Relaxed structures from a DFT study of an adlayer of EtCp on Ni/Si-terminated NiSi(111)

They can include metastable forms and reference structures, such as a clean host or a free molecule. Learned potentials proposed many of the starting structures, and made any amorphous part.

A slab (C7H9Ni56Si64), relaxed in rev-vdW-DF2 with the first 68 atoms held:
136
Lattice="12.7812 0 0 -2.3901 12.0786 0 0 0 27.5" pbc="T T F"
Si 12.391 1.375 6
Si 5.402 4.395 6
Si 11.195 7.415 6
Si 4.207 10.434 6
Ni 7.761 0.351 6.214
Ni 0.773 3.371 6.214
Ni 6.566 6.391 6.214
Ni -0.422 9.41 6.214
Si 2.795 2.331 6.349
Si 8.588 5.351 6.349
Si 1.6 8.37 6.349
Si 7.393 11.39 6.349
Si 8.068 2.721 6.425
Si 1.08 5.741 6.425
Si 6.873 8.76 6.425
Si -0.115 11.78 6.425
Ni 10.09 1.681 6.56
Ni 3.102 4.701 6.56
Ni 8.895 7.721 6.56
Ni 1.907 10.74 6.56
Si 5.46 0.657 6.774
Si 11.253 3.677 6.774
Si 4.265 6.697 6.774
Si 10.058 9.716 6.774
Ni 4.741 2.824 7.511
Ni 10.534 5.844 7.511
Ni 3.546 8.863 7.511
Ni 9.339 11.883 7.511
Ni 1.213 1.257 7.78
Ni 7.007 4.277 7.78
Ni 0.018 7.296 7.78
Ni 5.811 10.316 7.78
Si 7.483 0.404 8.517
Si 0.494 3.424 8.517
Si 6.288 6.443 8.517
Si -0.701 9.463 8.517
Ni 8.646 2.4 8.731
Ni 1.658 5.42 8.731
Ni 7.451 8.439 8.731
Ni 0.463 11.459 8.731
Si 10.668 1.36 8.866
Si 3.16 1.75 8.942
Si 3.68 4.379 8.866
Si 8.953 4.77 8.942
Si 9.473 7.399 8.866
Si 1.965 7.789 8.942
Si 2.485 10.419 8.866
Si 7.758 10.809 8.942
Ni 5.182 0.71 9.077
Ni 10.975 3.73 9.077
Ni 3.987 6.749 9.077
Ni 9.78 9.769 9.077
Si 6.345 2.706 9.291
Si -0.643 5.725 9.291
Si 5.15 8.745 9.291
Si -1.838 11.765 9.291
Ni -0.167 1.853 10.028
Ni 5.627 4.873 10.028
Ni -1.362 7.892 10.028
Ni 4.432 10.912 10.028
Ni 9.087 0.286 10.296
Ni 2.099 3.305 10.296
Ni 7.892 6.325 10.296
Ni 0.903 9.345 10.296
Si 8.368 2.453 11.033
Si 1.38 5.472 11.033
Si 7.173 8.492 11.033
Si 0.185 11.512 11.033
Ni 9.528 4.449 11.217
Ni 2.536 7.463 11.222
Ni 8.33 10.485 11.25
Ni 3.72 1.445 11.251
Si 5.737 0.371 11.412
Si 11.024 0.773 11.415
Si 11.526 3.398 11.397
Si 4.572 6.423 11.402
Si 10.331 9.395 11.42
Si 4.041 3.81 11.46
Si 9.842 6.779 11.509
Si 2.827 9.84 11.496
Ni -2.135 11.765 11.541
Ni 6.056 2.752 11.582
Ni -0.904 5.753 11.589
Ni 4.855 8.787 11.569
Si 1.44 1.697 11.819
Si 7.252 4.743 11.795
Si 0.249 7.775 11.775
Si 6.033 10.782 11.794
Ni 7.677 0.883 12.538
Ni -0.504 9.947 12.521
Ni 0.646 3.9 12.611
Ni 6.506 6.931 12.554
Ni 9.913 2.273 12.818
Ni 2.956 5.406 12.805
Ni 8.758 8.326 12.86
Ni 1.757 11.423 12.864
Ni 11.486 0.367 13.605
Si 3.422 1.43 13.638
Si 9.265 4.351 13.627
Si 2.201 7.439 13.619
Si 7.971 10.354 13.644
Ni 4.523 3.514 13.689
Ni 10.425 6.436 13.745
Ni 3.316 9.537 13.723
Si 6.456 2.365 13.947
Si 11.836 2.682 13.928
Si 5.242 8.388 13.934
Si -1.746 11.365 13.904
Ni 1.087 1.568 14.049
Ni 6.864 4.637 13.979
Si 4.916 5.864 14.005
Ni -0.122 7.764 13.959
Si 10.685 8.867 14.035
Ni 5.635 10.667 13.989
Si 3.71 11.92 14.03
Si -0.214 5.526 14.099
Si 9.296 0.484 14.225
Si 2.315 3.695 14.195
Si 8.168 6.503 14.217
Si 1.104 9.643 14.246
C 12.033 3.293 15.745
C 0.145 4.564 15.772
C 1.595 4.026 15.943
C 0.144 2.184 16.252
H 11.077 3.401 16.279
C 1.438 2.603 16.425
H 3.493 2.036 16.51
H -0.192 11.924 16.452
H 12.535 1.215 16.564
H 2.242 4.655 16.572
H -0.121 5.226 16.614
C 2.568 1.89 17.101
C 2.348 0.408 17.387
H 0.83 12.06 17.9
H 1.467 0.245 18.026
H 2.758 2.436 18.046

A slab (C7H9Ni56Si64), relaxed in rev-vdW-DF2 with the first 68 atoms held:
136
Lattice="12.7812 0 0 -2.3901 12.0786 0 0 0 27.5" pbc="T T F"
Si 12.391 1.375 6
Si 5.402 4.395 6
Si 11.195 7.415 6
Si 4.207 10.434 6
Ni 7.761 0.351 6.214
Ni 0.773 3.371 6.214
Ni 6.566 6.391 6.214
Ni -0.422 9.41 6.214
Si 2.795 2.331 6.349
Si 8.588 5.351 6.349
Si 1.6 8.37 6.349
Si 7.393 11.39 6.349
Si 8.068 2.721 6.425
Si 1.08 5.741 6.425
Si 6.873 8.76 6.425
Si -0.115 11.78 6.425
Ni 10.09 1.681 6.56
Ni 3.102 4.701 6.56
Ni 8.895 7.721 6.56
Ni 1.907 10.74 6.56
Si 5.46 0.657 6.774
Si 11.253 3.677 6.774
Si 4.265 6.697 6.774
Si 10.058 9.716 6.774
Ni 4.741 2.824 7.511
Ni 10.534 5.844 7.511
Ni 3.546 8.863 7.511
Ni 9.339 11.883 7.511
Ni 1.213 1.257 7.78
Ni 7.007 4.277 7.78
Ni 0.018 7.296 7.78
Ni 5.811 10.316 7.78
Si 7.483 0.404 8.517
Si 0.494 3.424 8.517
Si 6.288 6.443 8.517
Si -0.701 9.463 8.517
Ni 8.646 2.4 8.731
Ni 1.658 5.42 8.731
Ni 7.451 8.439 8.731
Ni 0.463 11.459 8.731
Si 10.668 1.36 8.866
Si 3.16 1.75 8.942
Si 3.68 4.379 8.866
Si 8.953 4.77 8.942
Si 9.473 7.399 8.866
Si 1.965 7.789 8.942
Si 2.485 10.419 8.866
Si 7.758 10.809 8.942
Ni 5.182 0.71 9.077
Ni 10.975 3.73 9.077
Ni 3.987 6.749 9.077
Ni 9.78 9.769 9.077
Si 6.345 2.706 9.291
Si -0.643 5.725 9.291
Si 5.15 8.745 9.291
Si -1.838 11.765 9.291
Ni -0.167 1.853 10.028
Ni 5.627 4.873 10.028
Ni -1.362 7.892 10.028
Ni 4.432 10.912 10.028
Ni 9.087 0.286 10.296
Ni 2.099 3.305 10.296
Ni 7.892 6.325 10.296
Ni 0.903 9.345 10.296
Si 8.368 2.453 11.033
Si 1.38 5.472 11.033
Si 7.173 8.492 11.033
Si 0.185 11.512 11.033
Ni 3.732 1.425 11.248
Ni 2.54 7.468 11.216
Ni 8.329 10.482 11.221
Ni 9.512 4.464 11.251
Si 5.733 0.337 11.419
Si 11.53 3.392 11.411
Si 4.037 3.791 11.415
Si 4.539 6.419 11.394
Si 10.366 9.444 11.402
Si 11.009 0.781 11.497
Ni 6.05 2.706 11.543
Si 9.834 6.83 11.459
Si 2.855 9.799 11.509
Ni -0.933 5.771 11.582
Ni 4.889 8.773 11.588
Ni -2.134 11.807 11.569
Si 1.436 1.722 11.793
Si 7.231 4.717 11.826
Si 0.263 7.763 11.794
Si 6.043 10.794 11.775
Ni 7.68 0.887 12.518
Ni 0.689 3.902 12.538
Ni 6.439 6.921 12.611
Ni -0.482 9.951 12.555
Ni 2.923 5.291 12.815
Ni 8.75 8.428 12.804
Ni 9.94 2.365 12.863
Ni 1.771 11.346 12.86
Si 3.375 1.296 13.643
Ni 4.502 3.387 13.604
Si 9.213 4.45 13.635
Si 2.275 7.37 13.625
Si 7.995 10.461 13.618
Ni 11.498 0.48 13.724
Ni 10.318 6.534 13.687
Ni 3.439 9.454 13.747
Si 6.449 2.31 13.912
Si -0.531 5.385 13.946
Si 4.843 5.709 13.919
Si -1.748 11.409 13.934
Ni 1.038 1.609 13.989
Si 11.894 2.861 14.028
Ni -0.125 7.658 13.979
Si 10.709 8.885 14.005
Ni 5.672 10.783 13.96
Si 3.699 11.888 14.033
Ni 6.878 4.594 14.068
Si 5.584 8.546 14.104
Si 9.284 0.588 14.249
Si 2.311 3.504 14.224
Si 8.113 6.717 14.192
Si 1.181 9.523 14.217
C 5.03 6.316 15.738
C 5.941 7.574 15.776
C 7.386 7.018 15.938
C 5.91 5.186 16.212
H 4.076 6.427 16.274
C 7.218 5.577 16.369
H 5.516 4.218 16.526
H 9.262 4.944 16.501
H 8.032 7.625 16.589
H 5.684 8.233 16.622
H 8.077 3.726 17.01
C 8.31 4.803 17.043
C 8.497 5.26 18.499
H 8.755 6.328 18.553
H 9.311 4.694 18.973
H 7.58 5.101 19.082

A slab (C7H9Ni56Si64), relaxed in rev-vdW-DF2 with the first 68 atoms held:
136
Lattice="12.7812 0 0 -2.3901 12.0786 0 0 0 27.5" pbc="T T F"
Si 12.391 1.375 6
Si 5.402 4.395 6
Si 11.195 7.415 6
Si 4.207 10.434 6
Ni 7.761 0.351 6.214
Ni 0.773 3.371 6.214
Ni 6.566 6.391 6.214
Ni -0.422 9.41 6.214
Si 2.795 2.331 6.349
Si 8.588 5.351 6.349
Si 1.6 8.37 6.349
Si 7.393 11.39 6.349
Si 8.068 2.721 6.425
Si 1.08 5.741 6.425
Si 6.873 8.76 6.425
Si -0.115 11.78 6.425
Ni 10.09 1.681 6.56
Ni 3.102 4.701 6.56
Ni 8.895 7.721 6.56
Ni 1.907 10.74 6.56
Si 5.46 0.657 6.774
Si 11.253 3.677 6.774
Si 4.265 6.697 6.774
Si 10.058 9.716 6.774
Ni 4.741 2.824 7.511
Ni 10.534 5.844 7.511
Ni 3.546 8.863 7.511
Ni 9.339 11.883 7.511
Ni 1.213 1.257 7.78
Ni 7.007 4.277 7.78
Ni 0.018 7.296 7.78
Ni 5.811 10.316 7.78
Si 7.483 0.404 8.517
Si 0.494 3.424 8.517
Si 6.288 6.443 8.517
Si -0.701 9.463 8.517
Ni 8.646 2.4 8.731
Ni 1.658 5.42 8.731
Ni 7.451 8.439 8.731
Ni 0.463 11.459 8.731
Si 10.668 1.36 8.866
Si 3.16 1.75 8.942
Si 3.68 4.379 8.866
Si 8.953 4.77 8.942
Si 9.473 7.399 8.866
Si 1.965 7.789 8.942
Si 2.485 10.419 8.866
Si 7.758 10.809 8.942
Ni 5.182 0.71 9.077
Ni 10.975 3.73 9.077
Ni 3.987 6.749 9.077
Ni 9.78 9.769 9.077
Si 6.345 2.706 9.291
Si -0.643 5.725 9.291
Si 5.15 8.745 9.291
Si -1.838 11.765 9.291
Ni -0.167 1.853 10.028
Ni 5.627 4.873 10.028
Ni -1.362 7.892 10.028
Ni 4.432 10.912 10.028
Ni 9.087 0.286 10.296
Ni 2.099 3.305 10.296
Ni 7.892 6.325 10.296
Ni 0.903 9.345 10.296
Si 8.368 2.453 11.033
Si 1.38 5.472 11.033
Si 7.173 8.492 11.033
Si 0.185 11.512 11.033
Ni 3.732 1.425 11.248
Ni 2.54 7.468 11.216
Ni 8.329 10.482 11.221
Ni 9.512 4.464 11.251
Si 5.733 0.337 11.419
Si 11.53 3.392 11.411
Si 4.037 3.791 11.415
Si 4.539 6.419 11.394
Si 10.366 9.444 11.402
Si 11.01 0.78 11.497
Ni 6.05 2.706 11.543
Si 9.834 6.83 11.459
Si 2.855 9.799 11.509
Ni -0.933 5.771 11.582
Ni 4.889 8.773 11.589
Ni -2.134 11.807 11.569
Si 1.436 1.722 11.793
Si 7.231 4.717 11.827
Si 0.263 7.763 11.794
Si 6.043 10.794 11.775
Ni 7.68 0.887 12.518
Ni 0.689 3.902 12.538
Ni 6.439 6.921 12.611
Ni -0.482 9.951 12.555
Ni 2.923 5.291 12.815
Ni 8.75 8.428 12.804
Ni 9.94 2.364 12.862
Ni 1.771 11.346 12.86
Si 3.375 1.296 13.642
Ni 4.502 3.387 13.604
Si 9.213 4.449 13.635
Si 2.274 7.37 13.625
Si 7.995 10.461 13.618
Ni 11.498 0.48 13.724
Ni 10.318 6.534 13.687
Ni 3.439 9.454 13.747
Si 6.449 2.31 13.911
Si -0.531 5.385 13.946
Si 4.844 5.708 13.918
Si -1.748 11.409 13.934
Ni 1.038 1.609 13.989
Si 11.894 2.861 14.027
Ni -0.125 7.658 13.979
Si 10.709 8.885 14.005
Ni 5.672 10.783 13.96
Si 3.699 11.888 14.033
Ni 6.879 4.594 14.069
Si 5.584 8.545 14.105
Si 9.284 0.588 14.249
Si 2.311 3.504 14.224
Si 8.113 6.717 14.191
Si 1.181 9.523 14.217
C 5.031 6.314 15.737
C 5.942 7.572 15.776
C 7.387 7.017 15.938
C 5.913 5.184 16.209
H 4.078 6.424 16.275
C 7.22 5.575 16.365
H 5.518 4.216 16.521
H 9.266 4.947 16.499
H 8.033 7.623 16.59
H 5.684 8.231 16.622
H 8.082 3.726 17.007
C 8.313 4.803 17.041
C 8.497 5.262 18.497
H 8.754 6.33 18.55
H 9.31 4.696 18.973
H 7.578 5.103 19.079

A slab (C14H18Ni56Si64), relaxed in rev-vdW-DF2 with the first 68 atoms held:
152
Lattice="12.7812 0 0 -2.3901 12.0786 0 0 0 27.5" pbc="T T F"
Si 12.391 1.375 6
Si 5.402 4.395 6
Si 11.195 7.415 6
Si 4.207 10.434 6
Ni 7.761 0.351 6.214
Ni 0.773 3.371 6.214
Ni 6.566 6.391 6.214
Ni -0.422 9.41 6.214
Si 2.795 2.331 6.349
Si 8.588 5.351 6.349
Si 1.6 8.37 6.349
Si 7.393 11.39 6.349
Si 8.068 2.721 6.425
Si 1.08 5.741 6.425
Si 6.873 8.76 6.425
Si -0.115 11.78 6.425
Ni 10.09 1.681 6.56
Ni 3.102 4.701 6.56
Ni 8.895 7.721 6.56
Ni 1.907 10.74 6.56
Si 5.46 0.657 6.774
Si 11.253 3.677 6.774
Si 4.265 6.697 6.774
Si 10.058 9.716 6.774
Ni 4.741 2.824 7.511
Ni 10.534 5.844 7.511
Ni 3.546 8.863 7.511
Ni 9.339 11.883 7.511
Ni 1.213 1.257 7.78
Ni 7.007 4.277 7.78
Ni 0.018 7.296 7.78
Ni 5.811 10.316 7.78
Si 7.483 0.404 8.517
Si 0.494 3.424 8.517
Si 6.288 6.443 8.517
Si -0.701 9.463 8.517
Ni 8.646 2.4 8.731
Ni 1.658 5.42 8.731
Ni 7.451 8.439 8.731
Ni 0.463 11.459 8.731
Si 10.668 1.36 8.866
Si 3.16 1.75 8.942
Si 3.68 4.379 8.866
Si 8.953 4.77 8.942
Si 9.473 7.399 8.866
Si 1.965 7.789 8.942
Si 2.485 10.419 8.866
Si 7.758 10.809 8.942
Ni 5.182 0.71 9.077
Ni 10.975 3.73 9.077
Ni 3.987 6.749 9.077
Ni 9.78 9.769 9.077
Si 6.345 2.706 9.291
Si -0.643 5.725 9.291
Si 5.15 8.745 9.291
Si -1.838 11.765 9.291
Ni -0.167 1.853 10.028
Ni 5.627 4.873 10.028
Ni -1.362 7.892 10.028
Ni 4.432 10.912 10.028
Ni 9.087 0.286 10.296
Ni 2.099 3.305 10.296
Ni 7.892 6.325 10.296
Ni 0.903 9.345 10.296
Si 8.368 2.453 11.033
Si 1.38 5.472 11.033
Si 7.173 8.492 11.033
Si 0.185 11.512 11.033
Ni 3.731 1.45 11.245
Ni 9.529 4.447 11.223
Ni 2.539 7.462 11.242
Ni 8.33 10.509 11.278
Si 5.73 0.387 11.402
Si 11.032 0.793 11.394
Si 11.547 3.413 11.392
Si 4.564 6.397 11.408
Si 10.334 9.405 11.417
Si 2.832 9.84 11.432
Si 4.061 3.778 11.489
Si 9.839 6.787 11.517
Ni 4.853 8.755 11.543
Ni -2.132 11.777 11.548
Ni 6.088 2.741 11.6
Ni -0.902 5.755 11.589
Si 1.464 1.698 11.814
Si 7.25 4.757 11.777
Si 0.241 7.776 11.776
Si 6.04 10.755 11.799
Ni 6.503 6.93 12.54
Ni -0.504 9.943 12.522
Ni 7.634 0.874 12.612
Ni 0.67 3.893 12.609
Ni 9.922 2.328 12.779
Ni 2.962 5.362 12.81
Ni 1.736 11.372 12.835
Ni 8.768 8.36 12.866
Ni 11.485 0.384 13.58
Si 3.462 1.399 13.644
Si 9.238 4.374 13.634
Si 2.167 7.377 13.628
Ni 3.306 9.447 13.624
Ni 4.633 3.454 13.728
Ni 10.437 6.443 13.745
Si 7.974 10.409 13.66
Si 11.848 2.683 13.931
Si 5.233 8.341 13.911
Si -1.738 11.383 13.905
Ni 1.099 1.57 14.022
Ni 6.887 4.752 13.956
Si 4.901 5.841 14.022
Ni -0.132 7.766 13.966
Si 10.692 8.883 14.046
Ni 5.665 10.606 14.007
Si 3.657 11.755 13.956
Si 6.798 2.527 14.086
Si -0.173 5.533 14.081
Si 9.305 0.635 14.198
Si 2.374 3.646 14.197
Si 8.19 6.574 14.228
Si 1.124 9.625 14.241
C 12.045 3.319 15.743
C 6.242 0.31 15.773
C 7.144 1.574 15.767
C 0.182 4.574 15.753
C 8.589 1.021 15.946
C 1.623 4.013 15.936
H 5.274 0.45 16.277
C 0.134 2.211 16.286
H 11.091 3.465 16.274
C 4.722 11.307 16.36
H 9.244 1.675 16.544
H 3.472 2.009 16.529
C 1.432 2.609 16.455
H 8.049 11.08 16.513
C 6.016 11.711 16.512
H -0.244 11.919 16.493
H 12.515 1.243 16.589
H 6.89 2.252 16.602
H 2.275 4.647 16.556
H -0.072 5.246 16.592
H 6.681 8.944 16.573
H 4.326 10.339 16.671
C 2.551 1.882 17.132
C 7.153 10.985 17.158
C 2.307 0.405 17.426
C 6.9 9.517 17.488
H 0.781 12.042 17.943
H 7.784 9.068 17.962
H 1.424 0.26 18.067
H 2.76 2.429 18.073
H 7.413 11.545 18.079
H 6.049 9.397 18.175

A slab (C14H18Ni56Si64), relaxed in rev-vdW-DF2 with the first 68 atoms held:
152
Lattice="12.7812 0 0 -2.3901 12.0786 0 0 0 27.5" pbc="T T F"
Si 12.391 1.375 6
Si 5.402 4.395 6
Si 11.195 7.415 6
Si 4.207 10.434 6
Ni 7.761 0.351 6.214
Ni 0.773 3.371 6.214
Ni 6.566 6.391 6.214
Ni -0.422 9.41 6.214
Si 2.795 2.331 6.349
Si 8.588 5.351 6.349
Si 1.6 8.37 6.349
Si 7.393 11.39 6.349
Si 8.068 2.721 6.425
Si 1.08 5.741 6.425
Si 6.873 8.76 6.425
Si -0.115 11.78 6.425
Ni 10.09 1.681 6.56
Ni 3.102 4.701 6.56
Ni 8.895 7.721 6.56
Ni 1.907 10.74 6.56
Si 5.46 0.657 6.774
Si 11.253 3.677 6.774
Si 4.265 6.697 6.774
Si 10.058 9.716 6.774
Ni 4.741 2.824 7.511
Ni 10.534 5.844 7.511
Ni 3.546 8.863 7.511
Ni 9.339 11.883 7.511
Ni 1.213 1.257 7.78
Ni 7.007 4.277 7.78
Ni 0.018 7.296 7.78
Ni 5.811 10.316 7.78
Si 7.483 0.404 8.517
Si 0.494 3.424 8.517
Si 6.288 6.443 8.517
Si -0.701 9.463 8.517
Ni 8.646 2.4 8.731
Ni 1.658 5.42 8.731
Ni 7.451 8.439 8.731
Ni 0.463 11.459 8.731
Si 10.668 1.36 8.866
Si 3.16 1.75 8.942
Si 3.68 4.379 8.866
Si 8.953 4.77 8.942
Si 9.473 7.399 8.866
Si 1.965 7.789 8.942
Si 2.485 10.419 8.866
Si 7.758 10.809 8.942
Ni 5.182 0.71 9.077
Ni 10.975 3.73 9.077
Ni 3.987 6.749 9.077
Ni 9.78 9.769 9.077
Si 6.345 2.706 9.291
Si -0.643 5.725 9.291
Si 5.15 8.745 9.291
Si -1.838 11.765 9.291
Ni -0.167 1.853 10.028
Ni 5.627 4.873 10.028
Ni -1.362 7.892 10.028
Ni 4.432 10.912 10.028
Ni 9.087 0.286 10.296
Ni 2.099 3.305 10.296
Ni 7.892 6.325 10.296
Ni 0.903 9.345 10.296
Si 8.368 2.453 11.033
Si 1.38 5.472 11.033
Si 7.173 8.492 11.033
Si 0.185 11.512 11.033
Ni 9.523 4.469 11.244
Ni 2.541 7.467 11.222
Ni 8.332 10.482 11.241
Ni 3.732 1.449 11.277
Si 5.736 0.346 11.416
Si 11.015 0.781 11.432
Si 11.524 3.407 11.401
Si 4.046 3.811 11.393
Si 4.559 6.434 11.388
Si 10.358 9.418 11.407
Si 9.854 6.798 11.488
Si 2.851 9.807 11.518
Ni -2.135 11.775 11.543
Ni 6.053 2.719 11.55
Ni -0.9 5.761 11.599
Ni 4.891 8.775 11.589
Si 1.443 1.696 11.801
Si 7.256 4.718 11.824
Si 0.261 7.777 11.777
Si 6.035 10.796 11.777
Ni 7.679 0.884 12.521
Ni -0.485 9.951 12.541
Ni 0.647 3.894 12.612
Ni 6.464 6.915 12.609
Ni 9.919 2.314 12.833
Ni 2.933 5.347 12.775
Ni 8.757 8.385 12.808
Ni 1.78 11.38 12.866
Ni 11.489 0.391 13.624
Ni 4.501 3.404 13.579
Si 9.255 4.419 13.64
Si 2.248 7.393 13.632
Si 7.961 10.4 13.627
Si 3.379 1.352 13.659
Ni 10.429 6.474 13.727
Ni 3.451 9.462 13.747
Si 6.458 2.33 13.913
Si 4.856 5.711 13.921
Si -1.755 11.364 13.911
Ni 1.069 1.55 14.011
Si 11.841 2.698 13.954
Ni 6.891 4.599 14.044
Ni -0.101 7.773 13.956
Si 10.694 8.863 14.023
Ni 5.662 10.786 13.967
Si 3.705 11.905 14.045
Si -0.188 5.547 14.086
Si 5.625 8.553 14.087
Si 9.305 0.571 14.245
Si 2.32 3.656 14.196
Si 8.174 6.67 14.193
Si 1.203 9.594 14.228
C 5.047 6.34 15.735
C 12.039 3.328 15.771
C 0.159 4.593 15.766
C 5.98 7.585 15.756
C 1.605 4.04 15.945
C 7.418 7.01 15.93
C 5.91 5.211 16.238
H 11.073 3.465 16.28
H 4.097 6.485 16.272
C 0.129 2.244 16.351
C 7.22 5.585 16.394
H 3.457 2.018 16.508
C 1.423 2.649 16.504
H 5.508 4.242 16.541
H 2.259 4.693 16.545
H 9.246 4.914 16.497
H -0.095 5.27 16.602
H 8.068 7.622 16.573
H 5.734 8.253 16.6
H -0.303 11.96 16.569
H 12.515 1.276 16.662
H 8.049 3.728 17.056
C 8.304 4.801 17.065
C 2.559 1.923 17.152
C 2.306 0.456 17.484
H 3.189 0.008 17.959
H 2.819 2.485 18.072
H 1.454 0.338 18.17
C 8.539 5.28 18.507
H 8.823 6.342 18.532
H 9.35 4.704 18.974
H 7.632 5.156 19.116

A slab (C14H18Ni56Si64), relaxed in rev-vdW-DF2 with the first 68 atoms held:
152
Lattice="12.7812 0 0 -2.3901 12.0786 0 0 0 27.5" pbc="T T F"
Si 12.391 1.375 6
Si 5.402 4.395 6
Si 11.195 7.415 6
Si 4.207 10.434 6
Ni 7.761 0.351 6.214
Ni 0.773 3.371 6.214
Ni 6.566 6.391 6.214
Ni -0.422 9.41 6.214
Si 2.795 2.331 6.349
Si 8.588 5.351 6.349
Si 1.6 8.37 6.349
Si 7.393 11.39 6.349
Si 8.068 2.721 6.425
Si 1.08 5.741 6.425
Si 6.873 8.76 6.425
Si -0.115 11.78 6.425
Ni 10.09 1.681 6.56
Ni 3.102 4.701 6.56
Ni 8.895 7.721 6.56
Ni 1.907 10.74 6.56
Si 5.46 0.657 6.774
Si 11.253 3.677 6.774
Si 4.265 6.697 6.774
Si 10.058 9.716 6.774
Ni 4.741 2.824 7.511
Ni 10.534 5.844 7.511
Ni 3.546 8.863 7.511
Ni 9.339 11.883 7.511
Ni 1.213 1.257 7.78
Ni 7.007 4.277 7.78
Ni 0.018 7.296 7.78
Ni 5.811 10.316 7.78
Si 7.483 0.404 8.517
Si 0.494 3.424 8.517
Si 6.288 6.443 8.517
Si -0.701 9.463 8.517
Ni 8.646 2.4 8.731
Ni 1.658 5.42 8.731
Ni 7.451 8.439 8.731
Ni 0.463 11.459 8.731
Si 10.668 1.36 8.866
Si 3.16 1.75 8.942
Si 3.68 4.379 8.866
Si 8.953 4.77 8.942
Si 9.473 7.399 8.866
Si 1.965 7.789 8.942
Si 2.485 10.419 8.866
Si 7.758 10.809 8.942
Ni 5.182 0.71 9.077
Ni 10.975 3.73 9.077
Ni 3.987 6.749 9.077
Ni 9.78 9.769 9.077
Si 6.345 2.706 9.291
Si -0.643 5.725 9.291
Si 5.15 8.745 9.291
Si -1.838 11.765 9.291
Ni -0.167 1.853 10.028
Ni 5.627 4.873 10.028
Ni -1.362 7.892 10.028
Ni 4.432 10.912 10.028
Ni 9.087 0.286 10.296
Ni 2.099 3.305 10.296
Ni 7.892 6.325 10.296
Ni 0.903 9.345 10.296
Si 8.368 2.453 11.033
Si 1.38 5.472 11.033
Si 7.173 8.492 11.033
Si 0.185 11.512 11.033
Ni 3.735 1.426 11.224
Ni 9.525 4.441 11.239
Ni 8.327 10.508 11.245
Ni 2.544 7.489 11.275
Si 5.747 0.387 11.398
Si 11.551 3.381 11.407
Si 4.545 6.384 11.417
Si 9.819 6.819 11.445
Si 10.323 9.438 11.413
Si 2.849 9.85 11.399
Si 11.048 0.759 11.485
Si 4.047 3.767 11.514
Ni 4.856 8.758 11.548
Ni 6.086 2.732 11.589
Ni -0.936 5.741 11.554
Ni -2.098 11.796 11.6
Si 1.455 1.737 11.774
Si 7.228 4.757 11.776
Si 0.257 7.735 11.761
Si 6.062 10.756 11.816
Ni 0.707 3.911 12.54
Ni 6.485 6.925 12.523
Ni 7.655 0.87 12.608
Ni -0.553 9.926 12.606
Ni 9.947 2.343 12.807
Ni 8.729 8.357 12.848
Ni 1.728 11.37 12.791
Ni 2.976 5.338 12.862
Si 3.437 1.346 13.634
Si 9.153 4.358 13.626
Ni 10.291 6.426 13.642
Ni 3.29 9.434 13.586
Si 8.058 10.46 13.645
Ni 11.615 0.439 13.721
Ni 4.642 3.418 13.742
Si 2.173 7.378 13.665
Si -0.576 5.305 13.936
Ni -0.141 7.557 13.928
Si 5.244 8.362 13.905
Si 3.658 11.734 13.93
Ni 1.089 1.738 13.95
Si 11.884 2.819 14.021
Ni 6.854 4.745 13.965
Si 4.898 5.861 14.044
Si 10.654 8.722 14.001
Ni 5.693 10.627 14.024
Si 6.814 2.511 14.079
Si -1.384 11.593 14.058
Si 9.358 0.626 14.196
Si 2.397 3.554 14.219
Si 8.108 6.605 14.244
Si 1.097 9.654 14.212
C 6.246 0.297 15.741
C -1.053 10.678 15.75
C 7.166 1.552 15.751
C 10.814 9.426 15.81
C 8.606 0.991 15.935
C 0.382 10.11 15.953
H 9.823 9.62 16.246
H 5.293 0.443 16.272
C 4.727 11.267 16.281
C -1.136 8.41 16.539
H 6.738 8.898 16.494
H 1.049 10.811 16.48
H 8.064 11.068 16.54
C 6.024 11.665 16.453
H 9.258 1.624 16.557
H 6.911 2.224 16.589
H 2.071 7.848 16.552
H 4.327 10.298 16.585
H -1.295 11.383 16.567
C 0.161 8.79 16.652
H 11.244 7.459 16.896
C 7.139 10.938 17.136
C 1.276 8.034 17.302
C 6.894 9.462 17.428
H 0.911 7.045 17.622
H 7.755 9.02 17.949
H 6.007 9.316 18.064
H 7.342 11.485 18.079
H 2.311 9.753 18.183
C 1.896 8.781 18.491
H 2.714 8.194 18.932
H 1.147 8.969 19.274
